Relaxed structures: Ca4MgAu

In Ca4MgAu, one Mg atom in 4 was replaced by Al or Ag. All runs used one cell of 24 atoms, in which the atoms and the lattice relaxed.

Ca4MgAu (F-43m), relaxed in PBEsol:
{"group": "F-43m", "cell": {"a": 14.457}, "sites": [["Au", "16e", 0.1098, 0.1098, 0.8902], ["Ca", "16e", 0.0971, 0.0971, 0.0971], ["Ca", "24f", 0, 0, 0.3086], ["Ca", "24g", 0.0554, 0.25, 0.75], ["Mg", "16e", 0.1719, 0.1719, 0.3281]]}

Ca4MgAu (F-43m), relaxed in r2SCAN+SOC:
{"group": "F-43m", "cell": {"a": 14.608}, "sites": [["Au", "16e", 0.1101, 0.1101, 0.8899], ["Ca", "16e", 0.0963, 0.0963, 0.0963], ["Ca", "24f", 0, 0, 0.3082], ["Ca", "24g", 0.0557, 0.25, 0.75], ["Mg", "16e", 0.1727, 0.1727, 0.3273]]}

Ca4MgAu (F-43m), relaxed in HSE12:
{"group": "F-43m", "cell": {"a": 14.771}, "sites": [["Au", "16e", 0.1401, 0.1401, 0.1401], ["Ca", "16e", 0.1528, 0.1528, 0.3472], ["Ca", "24f", 0, 0, 0.1947], ["Ca", "24g", 0.0601, 0.25, 0.75], ["Mg", "16e", 0.0773, 0.0773, 0.5773]]}

Ca4MgAu (F-43m), relaxed in HSE06:
{"group": "F-43m", "cell": {"a": 14.75}, "sites": [["Au", "16e", 0.1099, 0.1099, 0.8901], ["Ca", "16e", 0.0972, 0.0972, 0.0972], ["Ca", "24f", 0, 0, 0.31], ["Ca", "24g", 0.0553, 0.25, 0.75], ["Mg", "16e", 0.1725, 0.1725, 0.3275]]}

Al substituting for Mg in Ca4MgAu (F-43m), 1 in 4, relaxed in r2SCAN:
{"group": "R3m", "cell": {"a": 10.291, "c": 25.045}, "sites": [["Al", "3a", 0, 0, 0.3281], ["Au", "3a", 0, 0, 0.8909], ["Au", "9b", 0.1868, 0.3736, 0.7024], ["Ca", "3a", 0, 0, 0.0971], ["Ca", "9b", 0.0672, 0.5336, 0.6343], ["Ca", "9b", 0.0735, 0.5367, 0.481], ["Ca", "9b", 0.0794, 0.5397, 0.2295], ["Ca", "9b", 0.2002, 0.4003, 0.3514], ["Ca", "9b", 0.2092, 0.4185, 0.1017], ["Mg", "9b", 0.1007, 0.2014, 0.2277]]}

Al substituting for Mg in Ca4MgAu (F-43m), 1 in 4, relaxed in PBEsol:
{"group": "R3m", "cell": {"a": 10.166, "c": 24.757}, "sites": [["Al", "3a", 0, 0, 0.3288], ["Au", "3a", 0, 0, 0.8912], ["Au", "9b", 0.1868, 0.3735, 0.7021], ["Ca", "3a", 0, 0, 0.097], ["Ca", "9b", 0.0661, 0.5331, 0.6343], ["Ca", "9b", 0.0738, 0.5369, 0.4809], ["Ca", "9b", 0.0778, 0.5389, 0.2301], ["Ca", "9b", 0.1997, 0.3993, 0.3515], ["Ca", "9b", 0.2089, 0.4178, 0.1016], ["Mg", "9b", 0.1017, 0.2035, 0.2271]]}

Al substituting for Mg in Ca4MgAu (F-43m), 1 in 4, relaxed in r2SCAN+SOC:
{"group": "R3m", "cell": {"a": 10.274, "c": 25.01}, "sites": [["Al", "3a", 0, 0, 0.6716], ["Au", "3a", 0, 0, 0.1095], ["Au", "9b", 0.0393, 0.5196, 0.6311], ["Ca", "3a", 0, 0, 0.9037], ["Ca", "9b", 0.067, 0.5335, 0.9819], ["Ca", "9b", 0.0837, 0.5419, 0.2319], ["Ca", "9b", 0.2014, 0.4028, 0.6988], ["Ca", "9b", 0.2036, 0.4072, 0.8525], ["Ca", "9b", 0.2054, 0.4107, 0.1033], ["Mg", "9b", 0.2012, 0.1006, 0.7723]]}

Al substituting for Mg in Ca4MgAu (F-43m), 1 in 4, relaxed in HSE12:
{"group": "R3m", "cell": {"a": 10.379, "c": 25.261}, "sites": [["Al", "3a", 0, 0, 0.6727], ["Au", "3a", 0, 0, 0.1089], ["Au", "9b", 0.0407, 0.5203, 0.6306], ["Ca", "3a", 0, 0, 0.9025], ["Ca", "9b", 0.0663, 0.5331, 0.982], ["Ca", "9b", 0.0856, 0.5428, 0.2317], ["Ca", "9b", 0.1997, 0.3994, 0.699], ["Ca", "9b", 0.2033, 0.4066, 0.8522], ["Ca", "9b", 0.2068, 0.4137, 0.1044], ["Mg", "9b", 0.2012, 0.1006, 0.7721]]}

Al substituting for Mg in Ca4MgAu (F-43m), 1 in 4, relaxed in HSE06:
{"group": "R3m", "cell": {"a": 10.366, "c": 25.241}, "sites": [["Al", "3a", 0, 0, 0.6725], ["Au", "3a", 0, 0, 0.1089], ["Au", "9b", 0.0405, 0.5202, 0.6307], ["Ca", "3a", 0, 0, 0.9025], ["Ca", "9b", 0.0664, 0.5332, 0.982], ["Ca", "9b", 0.0855, 0.5427, 0.2317], ["Ca", "9b", 0.1998, 0.3997, 0.699], ["Ca", "9b", 0.2033, 0.4067, 0.8522], ["Ca", "9b", 0.2067, 0.4134, 0.1042], ["Mg", "9b", 0.2017, 0.1008, 0.7722]]}

Ag substituting for Mg in Ca4MgAu (F-43m), 1 in 4, relaxed in r2SCAN:
{"group": "R3m", "cell": {"a": 10.31, "c": 25.041}, "sites": [["Ag", "3a", 0, 0, 0.6705], ["Au", "3a", 0, 0, 0.1099], ["Au", "9b", 0.0399, 0.5199, 0.631], ["Ca", "3a", 0, 0, 0.9029], ["Ca", "9b", 0.0699, 0.535, 0.9819], ["Ca", "9b", 0.0832, 0.5416, 0.2318], ["Ca", "9b", 0.2023, 0.4046, 0.6995], ["Ca", "9b", 0.203, 0.406, 0.852], ["Ca", "9b", 0.2063, 0.4125, 0.1033], ["Mg", "9b", 0.2031, 0.1016, 0.7728]]}

Ag substituting for Mg in Ca4MgAu (F-43m), 1 in 4, relaxed in PBEsol:
{"group": "R3m", "cell": {"a": 10.187, "c": 24.694}, "sites": [["Ag", "3a", 0, 0, 0.6701], ["Au", "3a", 0, 0, 0.1096], ["Au", "9b", 0.0399, 0.52, 0.6313], ["Ca", "3a", 0, 0, 0.903], ["Ca", "9b", 0.069, 0.5345, 0.9818], ["Ca", "9b", 0.0826, 0.5413, 0.2322], ["Ca", "9b", 0.2018, 0.4036, 0.6995], ["Ca", "9b", 0.203, 0.406, 0.852], ["Ca", "9b", 0.2056, 0.4113, 0.1028], ["Mg", "9b", 0.2048, 0.1024, 0.7729]]}

Ag substituting for Mg in Ca4MgAu (F-43m), 1 in 4, relaxed in r2SCAN+SOC:
{"group": "R3m", "cell": {"a": 10.293, "c": 24.973}, "sites": [["Ag", "3a", 0, 0, 0.6705], ["Au", "3a", 0, 0, 0.1102], ["Au", "9b", 0.0392, 0.5196, 0.631], ["Ca", "3a", 0, 0, 0.9037], ["Ca", "9b", 0.0701, 0.5351, 0.9817], ["Ca", "9b", 0.0818, 0.5409, 0.2323], ["Ca", "9b", 0.2031, 0.4063, 0.8521], ["Ca", "9b", 0.2034, 0.4068, 0.6993], ["Ca", "9b", 0.2054, 0.4108, 0.1028], ["Mg", "9b", 0.2027, 0.1013, 0.7727]]}

Ag substituting for Mg in Ca4MgAu (F-43m), 1 in 4, relaxed in HSE12:
{"group": "R3m", "cell": {"a": 10.41, "c": 25.335}, "sites": [["Ag", "3a", 0, 0, 0.6711], ["Au", "3a", 0, 0, 0.1099], ["Au", "9b", 0.0399, 0.52, 0.6307], ["Ca", "3a", 0, 0, 0.9027], ["Ca", "9b", 0.0705, 0.5353, 0.9819], ["Ca", "9b", 0.0825, 0.5413, 0.2315], ["Ca", "9b", 0.2021, 0.4042, 0.6995], ["Ca", "9b", 0.203, 0.406, 0.8519], ["Ca", "9b", 0.2065, 0.4129, 0.1033], ["Mg", "9b", 0.2036, 0.1018, 0.7733]]}

Ag substituting for Mg in Ca4MgAu (F-43m), 1 in 4, relaxed in HSE06:
{"group": "R3m", "cell": {"a": 10.394, "c": 25.293}, "sites": [["Ag", "3a", 0, 0, 0.6708], ["Au", "3a", 0, 0, 0.1099], ["Au", "9b", 0.0398, 0.5199, 0.6307], ["Ca", "3a", 0, 0, 0.9028], ["Ca", "9b", 0.0704, 0.5352, 0.9819], ["Ca", "9b", 0.0826, 0.5413, 0.2315], ["Ca", "9b", 0.2022, 0.4044, 0.6995], ["Ca", "9b", 0.203, 0.406, 0.8519], ["Ca", "9b", 0.2064, 0.4128, 0.1033], ["Mg", "9b", 0.2039, 0.1019, 0.7733]]}
